Relaxed structures: amorphous Sc0.8Zn0.2O1.4 on 4H-SiC

The learned potential PET-MAD made the insulator by melting and quenching. DFT then relaxed each cell, the stacks only partly.

A periodic stack with two interfaces, and hydrogen caps where the channel is cut (C120H24O75Sc36Si120Zn9), relaxed in r2SCAN:
384
Lattice="9.2284 5.328 0 -9.2284 5.328 0 0 0 45.758" pbc="T T T"
Si -0.04 0.043 0.009
Si 4.592 2.675 0.013
Si -6.155 5.34 0.006
Si 3.049 5.343 0.004
Si 6.149 5.35 0.008
Si -1.565 7.999 -0.002
Si 1.507 7.998 0.025
C -3.097 1.799 0.61
C -0.018 1.802 0.64
C 3.05 1.791 0.601
C -4.627 4.446 0.618
C 1.518 4.448 0.599
C 7.678 4.445 0.622
C -7.707 4.455 0.601
C -1.553 4.466 0.572
C 4.59 4.452 0.617
C -3.102 7.117 0.619
C -0.022 7.118 0.625
C 3.053 7.114 0.614
Si -3.079 1.782 2.502
Si -0.003 1.782 2.515
Si 3.07 1.779 2.51
Si -7.693 4.442 2.509
Si -4.614 4.439 2.51
Si -1.54 4.444 2.488
Si 1.533 4.438 2.506
Si 4.609 4.441 2.513
Si 7.689 4.439 2.512
Si -3.08 7.105 2.513
Si -0.005 7.105 2.515
Si 3.074 7.104 2.514
C -1.538 0.888 3.142
C 1.538 0.888 3.142
C -6.152 3.552 3.142
C -3.076 3.552 3.142
C 0 3.552 3.142
C 3.076 3.552 3.142
C 6.152 3.552 3.142
C -4.614 6.216 3.142
C -1.538 6.216 3.142
C 1.538 6.216 3.142
C 4.614 6.216 3.142
C 0 8.88 3.142
Si -1.538 0.888 5.036
Si 1.538 0.888 5.036
Si -6.152 3.552 5.036
Si -3.076 3.552 5.036
Si 0 3.552 5.036
Si 3.076 3.552 5.036
Si 6.152 3.552 5.036
Si -4.614 6.216 5.036
Si -1.538 6.216 5.036
Si 1.538 6.216 5.036
Si 4.614 6.216 5.036
Si 0 8.88 5.036
C -3.076 1.776 5.666
C 0 1.776 5.666
C 3.076 1.776 5.666
C -7.69 4.44 5.666
C -4.614 4.44 5.666
C -1.538 4.44 5.666
C 1.538 4.44 5.666
C 4.614 4.44 5.666
C 7.69 4.44 5.666
C -3.076 7.104 5.666
C 0 7.104 5.666
C 3.076 7.104 5.666
Si -3.076 1.776 7.554
Si 0 1.776 7.554
Si 3.076 1.776 7.554
Si -7.69 4.44 7.554
Si -4.614 4.44 7.554
Si -1.538 4.44 7.554
Si 1.538 4.44 7.554
Si 4.614 4.44 7.554
Si 7.69 4.44 7.554
Si -3.076 7.104 7.554
Si 0 7.104 7.554
Si 3.076 7.104 7.554
C 0 0 8.178
C -4.614 2.664 8.178
C -1.538 2.664 8.178
C 1.538 2.664 8.178
C 4.614 2.664 8.178
C -6.152 5.328 8.178
C -3.076 5.328 8.178
C 0 5.328 8.178
C 3.076 5.328 8.178
C 6.152 5.328 8.178
C -1.538 7.992 8.178
C 1.538 7.992 8.178
Si 0 0 10.071
Si -4.614 2.664 10.071
Si -1.538 2.664 10.071
Si 1.538 2.664 10.071
Si 4.614 2.664 10.071
Si -6.152 5.328 10.071
Si -3.076 5.328 10.071
Si 0 5.328 10.071
Si 3.076 5.328 10.071
Si 6.152 5.328 10.071
Si -1.538 7.992 10.071
Si 1.538 7.992 10.071
C -3.076 1.776 10.702
C 0 1.776 10.702
C 3.076 1.776 10.702
C -7.69 4.44 10.702
C -4.614 4.44 10.702
C -1.538 4.44 10.702
C 1.538 4.44 10.702
C 4.614 4.44 10.702
C 7.69 4.44 10.702
C -3.076 7.104 10.702
C 0 7.104 10.702
C 3.076 7.104 10.702
H -3.076 1.776 11.772
H 0 1.776 11.772
H 3.076 1.776 11.772
H -7.69 4.44 11.772
H -4.614 4.44 11.772
H -1.538 4.44 11.772
H 1.538 4.44 11.772
H 4.614 4.44 11.772
H 7.69 4.44 11.772
H -3.076 7.104 11.772
H 0 7.104 11.772
H 3.076 7.104 11.772
H -3.076 1.776 15.632
H 0 1.776 15.632
H 3.076 1.776 15.632
H -7.69 4.44 15.632
H -4.614 4.44 15.632
H -1.538 4.44 15.632
H 1.538 4.44 15.632
H 4.614 4.44 15.632
H 7.69 4.44 15.632
H -3.076 7.104 15.632
H 0 7.104 15.632
H 3.076 7.104 15.632
C -3.076 1.776 16.702
C 0 1.776 16.702
C 3.076 1.776 16.702
C -7.69 4.44 16.702
C -4.614 4.44 16.702
C -1.538 4.44 16.702
C 1.538 4.44 16.702
C 4.614 4.44 16.702
C 7.69 4.44 16.702
C -3.076 7.104 16.702
C 0 7.104 16.702
C 3.076 7.104 16.702
Si 0 0 17.333
Si -4.614 2.664 17.333
Si -1.538 2.664 17.333
Si 1.538 2.664 17.333
Si 4.614 2.664 17.333
Si -6.152 5.328 17.333
Si -3.076 5.328 17.333
Si 0 5.328 17.333
Si 3.076 5.328 17.333
Si 6.152 5.328 17.333
Si -1.538 7.992 17.333
Si 1.538 7.992 17.333
C 0 0 19.227
C -4.614 2.664 19.227
C -1.538 2.664 19.227
C 1.538 2.664 19.227
C 4.614 2.664 19.227
C -6.152 5.328 19.227
C -3.076 5.328 19.227
C 0 5.328 19.227
C 3.076 5.328 19.227
C 6.152 5.328 19.227
C -1.538 7.992 19.227
C 1.538 7.992 19.227
Si -3.076 1.776 19.85
Si 0 1.776 19.85
Si 3.076 1.776 19.85
Si -7.69 4.44 19.85
Si -4.614 4.44 19.85
Si -1.538 4.44 19.85
Si 1.538 4.44 19.85
Si 4.614 4.44 19.85
Si 7.69 4.44 19.85
Si -3.076 7.104 19.85
Si 0 7.104 19.85
Si 3.076 7.104 19.85
C -3.076 1.776 21.738
C 0 1.776 21.738
C 3.076 1.776 21.738
C -7.69 4.44 21.738
C -4.614 4.44 21.738
C -1.538 4.44 21.738
C 1.538 4.44 21.738
C 4.614 4.44 21.738
C 7.69 4.44 21.738
C -3.076 7.104 21.738
C 0 7.104 21.738
C 3.076 7.104 21.738
Si -1.538 0.888 22.369
Si 1.538 0.888 22.369
Si -6.152 3.552 22.369
Si -3.076 3.552 22.369
Si 0 3.552 22.369
Si 3.076 3.552 22.369
Si 6.152 3.552 22.369
Si -4.614 6.216 22.369
Si -1.538 6.216 22.369
Si 1.538 6.216 22.369
Si 4.614 6.216 22.369
Si 0 8.88 22.369
C -1.538 0.888 24.262
C 1.538 0.888 24.262
C -6.152 3.552 24.262
C -3.076 3.552 24.262
C 0 3.552 24.262
C 3.076 3.552 24.262
C 6.152 3.552 24.262
C -4.614 6.216 24.262
C -1.538 6.216 24.262
C 1.538 6.216 24.262
C 4.614 6.216 24.262
C 0 8.88 24.262
Si 0.007 1.772 24.892
Si -4.616 4.436 24.915
Si -1.532 4.444 24.888
Si 1.541 4.435 24.908
Si 4.611 4.434 24.904
Si -6.15 7.102 24.902
Si -3.071 7.102 24.896
Si 0.008 7.107 24.889
Si 3.081 7.096 24.909
Si 6.156 7.1 24.885
Si -1.534 9.761 24.879
Si 1.546 9.761 24.9
C 0.028 1.755 26.779
C -4.602 4.418 26.835
C -1.505 4.443 26.773
C 1.554 4.421 26.817
C 4.621 4.413 26.808
C -6.134 7.091 26.798
C -3.048 7.086 26.788
C 0.041 7.108 26.771
C 3.105 7.072 26.807
C 6.181 7.085 26.767
C -1.521 9.739 26.753
C 1.566 9.743 26.793
Si 1.556 2.645 27.433
Si -1.503 2.658 27.357
Si -6.152 5.317 27.441
Si -3.044 5.308 27.405
Si 6.181 5.298 27.355
Si 0.034 5.351 27.402
Si 4.649 7.947 27.434
Si -4.591 7.957 27.427
Si -1.493 7.971 27.393
Si 1.585 7.972 27.436
Si 0.008 10.617 27.387
Si 3.087 5.294 27.472
O -1.524 2.732 28.992
O 6.223 5.255 28.995
O 0.016 5.469 29.047
O -1.424 7.972 29.046
O 0.055 10.58 29.005
O 1.559 2.572 29.107
O -2.997 5.288 29.06
O 3.028 5.273 29.124
O -6.213 5.429 29.111
O 4.707 7.787 29.07
O -4.521 7.879 29.087
O 1.637 7.888 29.09
Zn -3.002 8.838 29.855
Zn -4.543 6.08 29.97
Sc 1.329 0.805 30.116
Sc -1.385 4.481 30.12
Sc 6.367 6.91 30.165
Sc 0.098 7.4 30.346
Zn 2.073 4.044 30.388
Sc 3.237 6.998 30.356
O -1.301 0.911 31.361
O -2.543 3.34 31.355
O 0.177 3.727 31.433
O 4.858 6.321 31.4
O 1.585 6.308 31.477
O -1.142 6.122 31.558
O 3.366 8.664 31.589
O -2.831 8.734 31.769
O 0.205 8.939 31.82
O -4.162 5.958 31.93
O 3.21 3.517 31.996
O -7.227 5.919 32.043
Zn 4.742 4.663 32.347
Sc -4.154 3.874 32.406
Sc -1.028 2.474 32.569
Sc 7.876 4.664 32.59
Sc 0.407 5.272 32.714
Sc -2.467 7.009 32.832
Sc 1.962 9.263 32.779
Sc -5.823 7.092 32.873
O -2.663 3.079 33.914
O -0.803 0.832 33.989
O -5.356 4.351 34.007
O 5.717 5.02 34.04
O -1.53 8.525 34.1
O 0.172 3.442 34.164
O -0.886 5.919 34.287
O -4.022 7.267 34.343
O 1.626 7.983 34.509
O -6.662 6.763 34.76
Sc 6.408 6.627 35.066
Sc 0.59 1.732 35.194
Sc -1.539 4.129 35.199
Zn 3.321 8.19 35.318
Sc -4.988 5.717 35.366
Sc -0.243 7.768 35.356
Sc -3.044 8.802 35.371
O -3.118 4.908 36.232
O 4.755 7.338 36.238
O -1.305 2.216 36.258
O 0.083 9.591 36.433
O -1.864 7.571 36.624
O 6.401 5.173 36.657
O -5.792 4.425 36.79
O 1.039 1.249 37.26
Sc 8.281 5.649 37.479
Sc -4.019 3.879 37.669
Sc -7.587 4.437 37.727
Sc 4.906 6.022 37.894
Zn -1.898 6.274 37.962
Zn 2.356 1.871 38.394
O -3.689 2.312 38.835
O 3.186 5.43 38.915
O 3.95 2.545 39.046
O -3.185 5.256 39.049
O 1.666 8.184 39.03
O -0.373 5.617 39.085
O -0.227 10.23 39.199
O -6.517 5.412 39.272
O 5.931 5.111 39.471
Sc 1.455 6.326 39.588
Zn -4.735 6.121 39.864
Sc 4.222 4.138 40.203
Sc 1.534 9.735 40.579
Sc 7.577 4.446 40.67
Sc -1.554 4.729 40.657
Sc 5.86 7.055 40.742
O -3.145 3.608 41.428
O 7.53 6.236 41.441
O 5.865 3.527 41.641
O -0.118 3.589 41.629
O 4.375 6.087 41.689
O 1.444 6.259 41.704
O -1.614 6.37 41.733
O -0.029 8.915 41.691
O -4.673 6.192 41.833
O -6.246 3.606 41.879
O 3.039 3.591 41.865
O -7.827 6.098 41.882
Sc -0.421 1.745 42.739
Sc 1.305 4.41 42.73
Sc 2.918 1.728 42.761
Sc -4.444 4.329 42.782
Sc -3.104 7.14 42.821
Sc -0.123 7.216 42.806
Sc 3.039 7.153 42.808
Sc 4.748 4.567 43.054
Zn -7.829 4.523 43.259
O 1.489 2.702 44.05
O -0.028 0.142 44.142
O -1.493 2.638 44.109
O 4.567 2.683 44.09
O -6.138 5.373 44.105
O -3.244 5.415 44.087
O 3.042 5.378 44.084
O 0.13 5.462 44.079
O -1.596 7.869 44.108
O 1.472 7.988 44.102
O 4.456 8.049 44.087
O 6.113 5.311 44.159
Si -1.554 2.677 45.712
Si 1.497 2.675 45.734
Si -3.104 5.345 45.728
Si -0.01 5.355 45.716
Si 4.592 8.001 45.738

A periodic stack with two interfaces, and hydrogen caps where the channel is cut (C120H24O75Sc36Si120Zn9), relaxed in r2SCAN:
384
Lattice="9.2284 5.328 0 -9.2284 5.328 0 0 0 45.93" pbc="T T T"
Si -1.518 2.657 -0.003
Si -6.082 5.317 0.025
Si -0.004 5.317 0.007
Si 1.539 7.933 0.034
Si 4.633 7.968 0.01
Si -3.056 5.324 0.082
C -3.054 1.764 0.623
C 0.022 1.765 0.601
C -1.521 4.424 0.644
C 1.543 4.428 0.603
C 4.625 4.424 0.58
C -6.128 7.097 0.602
C -3.066 7.106 0.64
C -0.005 7.089 0.639
C 3.089 7.077 0.62
C 1.571 9.746 0.588
C -1.518 9.758 0.573
C -4.586 4.415 0.656
Si -3.071 1.772 2.509
Si 0.003 1.774 2.503
Si -7.684 4.436 2.505
Si -4.609 4.434 2.53
Si -1.533 4.436 2.524
Si 1.539 4.437 2.503
Si 4.615 4.435 2.491
Si -6.146 7.105 2.502
Si -3.076 7.109 2.517
Si -0.004 7.101 2.519
Si 3.079 7.096 2.513
Si -1.536 9.766 2.491
C -1.538 0.888 3.142
C 1.538 0.888 3.142
C -6.152 3.552 3.142
C -3.076 3.552 3.142
C 0 3.552 3.142
C 3.076 3.552 3.142
C 6.152 3.552 3.142
C -4.614 6.216 3.142
C -1.538 6.216 3.142
C 1.538 6.216 3.142
C 4.614 6.216 3.142
C 0 8.88 3.142
Si -1.538 0.888 5.036
Si 1.538 0.888 5.036
Si -6.152 3.552 5.036
Si -3.076 3.552 5.036
Si 0 3.552 5.036
Si 3.076 3.552 5.036
Si 6.152 3.552 5.036
Si -4.614 6.216 5.036
Si -1.538 6.216 5.036
Si 1.538 6.216 5.036
Si 4.614 6.216 5.036
Si 0 8.88 5.036
C -3.076 1.776 5.666
C 0 1.776 5.666
C 3.076 1.776 5.666
C -7.69 4.44 5.666
C -4.614 4.44 5.666
C -1.538 4.44 5.666
C 1.538 4.44 5.666
C 4.614 4.44 5.666
C 7.69 4.44 5.666
C -3.076 7.104 5.666
C 0 7.104 5.666
C 3.076 7.104 5.666
Si -3.076 1.776 7.554
Si 0 1.776 7.554
Si 3.076 1.776 7.554
Si -7.69 4.44 7.554
Si -4.614 4.44 7.554
Si -1.538 4.44 7.554
Si 1.538 4.44 7.554
Si 4.614 4.44 7.554
Si 7.69 4.44 7.554
Si -3.076 7.104 7.554
Si 0 7.104 7.554
Si 3.076 7.104 7.554
C 0 0 8.178
C -4.614 2.664 8.178
C -1.538 2.664 8.178
C 1.538 2.664 8.178
C 4.614 2.664 8.178
C -6.152 5.328 8.178
C -3.076 5.328 8.178
C 0 5.328 8.178
C 3.076 5.328 8.178
C 6.152 5.328 8.178
C -1.538 7.992 8.178
C 1.538 7.992 8.178
Si 0 0 10.071
Si -4.614 2.664 10.071
Si -1.538 2.664 10.071
Si 1.538 2.664 10.071
Si 4.614 2.664 10.071
Si -6.152 5.328 10.071
Si -3.076 5.328 10.071
Si 0 5.328 10.071
Si 3.076 5.328 10.071
Si 6.152 5.328 10.071
Si -1.538 7.992 10.071
Si 1.538 7.992 10.071
C -3.076 1.776 10.702
C 0 1.776 10.702
C 3.076 1.776 10.702
C -7.69 4.44 10.702
C -4.614 4.44 10.702
C -1.538 4.44 10.702
C 1.538 4.44 10.702
C 4.614 4.44 10.702
C 7.69 4.44 10.702
C -3.076 7.104 10.702
C 0 7.104 10.702
C 3.076 7.104 10.702
H -3.076 1.776 11.772
H 0 1.776 11.772
H 3.076 1.776 11.772
H -7.69 4.44 11.772
H -4.614 4.44 11.772
H -1.538 4.44 11.772
H 1.538 4.44 11.772
H 4.614 4.44 11.772
H 7.69 4.44 11.772
H -3.076 7.104 11.772
H 0 7.104 11.772
H 3.076 7.104 11.772
H -3.076 1.776 15.632
H 0 1.776 15.632
H 3.076 1.776 15.632
H -7.69 4.44 15.632
H -4.614 4.44 15.632
H -1.538 4.44 15.632
H 1.538 4.44 15.632
H 4.614 4.44 15.632
H 7.69 4.44 15.632
H -3.076 7.104 15.632
H 0 7.104 15.632
H 3.076 7.104 15.632
C -3.076 1.776 16.702
C 0 1.776 16.702
C 3.076 1.776 16.702
C -7.69 4.44 16.702
C -4.614 4.44 16.702
C -1.538 4.44 16.702
C 1.538 4.44 16.702
C 4.614 4.44 16.702
C 7.69 4.44 16.702
C -3.076 7.104 16.702
C 0 7.104 16.702
C 3.076 7.104 16.702
Si 0 0 17.333
Si -4.614 2.664 17.333
Si -1.538 2.664 17.333
Si 1.538 2.664 17.333
Si 4.614 2.664 17.333
Si -6.152 5.328 17.333
Si -3.076 5.328 17.333
Si 0 5.328 17.333
Si 3.076 5.328 17.333
Si 6.152 5.328 17.333
Si -1.538 7.992 17.333
Si 1.538 7.992 17.333
C 0 0 19.227
C -4.614 2.664 19.227
C -1.538 2.664 19.227
C 1.538 2.664 19.227
C 4.614 2.664 19.227
C -6.152 5.328 19.227
C -3.076 5.328 19.227
C 0 5.328 19.227
C 3.076 5.328 19.227
C 6.152 5.328 19.227
C -1.538 7.992 19.227
C 1.538 7.992 19.227
Si -3.076 1.776 19.85
Si 0 1.776 19.85
Si 3.076 1.776 19.85
Si -7.69 4.44 19.85
Si -4.614 4.44 19.85
Si -1.538 4.44 19.85
Si 1.538 4.44 19.85
Si 4.614 4.44 19.85
Si 7.69 4.44 19.85
Si -3.076 7.104 19.85
Si 0 7.104 19.85
Si 3.076 7.104 19.85
C -3.076 1.776 21.738
C 0 1.776 21.738
C 3.076 1.776 21.738
C -7.69 4.44 21.738
C -4.614 4.44 21.738
C -1.538 4.44 21.738
C 1.538 4.44 21.738
C 4.614 4.44 21.738
C 7.69 4.44 21.738
C -3.076 7.104 21.738
C 0 7.104 21.738
C 3.076 7.104 21.738
Si -1.538 0.888 22.369
Si 1.538 0.888 22.369
Si -6.152 3.552 22.369
Si -3.076 3.552 22.369
Si 0 3.552 22.369
Si 3.076 3.552 22.369
Si 6.152 3.552 22.369
Si -4.614 6.216 22.369
Si -1.538 6.216 22.369
Si 1.538 6.216 22.369
Si 4.614 6.216 22.369
Si 0 8.88 22.369
C -1.538 0.888 24.262
C 1.538 0.888 24.262
C -6.152 3.552 24.262
C -3.076 3.552 24.262
C 0 3.552 24.262
C 3.076 3.552 24.262
C 6.152 3.552 24.262
C -4.614 6.216 24.262
C -1.538 6.216 24.262
C 1.538 6.216 24.262
C 4.614 6.216 24.262
C 0 8.88 24.262
Si -3.081 1.781 24.896
Si -0.001 1.778 24.895
Si 3.07 1.774 24.895
Si -7.691 4.442 24.901
Si -4.617 4.441 24.896
Si -1.538 4.441 24.896
Si 1.534 4.438 24.898
Si 4.608 4.439 24.888
Si 7.69 4.44 24.887
Si -3.078 7.108 24.9
Si -0.001 7.103 24.899
Si 3.073 7.106 24.898
C -3.098 1.79 26.787
C -0.016 1.786 26.789
C 3.049 1.779 26.788
C 1.519 4.443 26.801
C 4.587 4.446 26.774
C 7.679 4.447 26.775
C -7.702 4.454 26.813
C -4.628 4.454 26.785
C -1.545 4.45 26.778
C -3.091 7.124 26.796
C -0.009 7.11 26.794
C 3.058 7.117 26.797
Si -0.027 0.015 27.387
Si -4.628 2.681 27.421
Si -1.566 2.682 27.426
Si 1.515 2.669 27.421
Si 4.583 2.666 27.412
Si -6.153 5.344 27.423
Si -3.074 5.343 27.397
Si -0.024 5.335 27.428
Si 3.053 5.34 27.392
Si 6.127 5.337 27.364
Si -1.547 7.997 27.415
Si 1.519 8.003 27.427
O -1.536 2.654 29.041
O 4.431 2.682 29.038
O -3.074 5.325 29.012
O 6.114 5.253 28.993
O -4.703 2.744 29.069
O 1.474 2.668 29.105
O -6.146 5.375 29.104
O 0.022 5.369 29.074
O 3.019 5.369 29.061
O 9.175 5.354 29.073
O -1.464 8.037 29.059
O 1.532 8.056 29.088
Zn 4.603 4.44 30.028
Sc -4.206 4.42 30.237
Sc 7.465 4.423 30.243
Sc -0.245 1.864 30.268
Sc 1.469 9.793 30.337
Sc 1.407 4.456 30.395
Sc -6.063 7.115 30.438
Sc 3.093 7.104 30.359
Sc -0.37 6.907 30.476
O -6.121 3.652 31.229
O 1.422 6.248 31.187
O 1.426 0.948 31.342
O 3.042 3.64 31.296
O -0.13 8.864 31.298
O 5.971 3.714 31.362
O -4.675 6.058 31.529
O 7.764 6.083 31.477
O 4.511 6.187 31.484
O 0.035 3.398 31.68
O -1.7 6.161 31.824
O -3.399 3.625 32.165
Sc -3.274 7.438 32.423
Sc 6.211 6.858 32.479
Sc -1.437 4.327 32.767
Sc -5.308 4.391 32.892
Sc 3.913 4.735 32.859
Zn -0.591 9.396 33.091
Sc 0.532 1.699 33.347
O 4.547 2.994 33.743
O -1.551 2.324 33.808
O -1.974 8.362 33.861
O 2.623 5.555 34.014
O -6.159 5.788 33.961
O 5.523 5.734 34.081
O -8.888 5.22 34.245
O 3.011 8.485 34.176
O -0.771 5.198 34.442
O 1.552 2.714 34.691
Zn 1.082 4.643 34.795
Zn -1.409 6.893 34.973
Sc 5.74 3.878 35.236
Sc -7.201 4.562 35.234
Sc -5.725 7.274 35.285
Sc 3.167 6.914 35.415
Sc -2.511 1.626 35.611
O -3.4 7.151 35.791
O 4.925 7.708 36.251
O 3.926 3.672 36.398
O 6.932 5.082 36.413
O 1.609 5.706 36.464
O -6.082 5.597 36.586
O -0.874 7.757 36.72
O 2.222 8.34 36.75
O -1.216 2.576 36.816
Sc -5.089 3.938 37.402
Zn 2.397 4.159 37.36
Sc -2.666 6.827 37.574
O -3.287 4.912 37.709
Sc 0.835 7.082 37.706
Sc -1.261 9.498 37.82
Zn 0.119 1.961 38.051
Sc -1.526 4.106 38.059
O 0.931 3.602 38.525
O -0.892 5.955 38.809
O -2.52 8.362 38.835
O -0.646 0.49 38.94
O 1.894 6.269 39.295
O 0.33 8.587 39.302
O -5.215 3.405 39.371
O -1.875 3.178 39.736
Sc 0.711 4.961 40.139
Sc 2.465 7.913 40.332
Sc -1.386 7.667 40.401
Zn -3.684 3.681 40.477
Sc -1.847 1.399 40.604
Sc 0.322 10.269 40.577
O -1.407 9.571 41.327
O -0.146 1.395 41.526
O 1.835 9.491 41.53
O -0.157 6.41 41.605
O -3.325 1.925 41.773
O 1.609 4.408 41.82
O -5.942 6.965 41.938
O -2.779 7.288 41.926
O -3.262 4.738 41.994
O 2.94 6.99 41.988
O 4.711 4.431 42.145
Sc 3.057 3.352 42.786
Sc 6.429 3.764 42.883
Sc -4.544 6.15 42.884
Sc 1.453 6.068 42.99
Sc 4.575 6.251 42.951
Sc -1.625 6.092 43.08
Zn 0.053 1.868 43.346
Zn -3.038 3.319 43.306
Sc 1.737 9.642 43.458
O 3.017 5.3 44.239
O -4.563 7.908 44.213
O -1.597 7.887 44.249
O -1.473 2.685 44.278
O 1.591 2.66 44.253
O -9.05 5.339 44.251
O -5.964 5.257 44.297
O 6.13 5.329 44.25
O -0.057 5.413 44.29
O 1.498 7.872 44.308
O 4.659 7.909 44.306
O -3.039 5.346 44.377
Si 1.563 2.654 45.893
Si -9.201 5.32 45.91
Si 3.078 5.303 45.904
Si 6.167 5.328 45.887
Si -4.587 7.97 45.875
Si -1.532 7.968 45.899
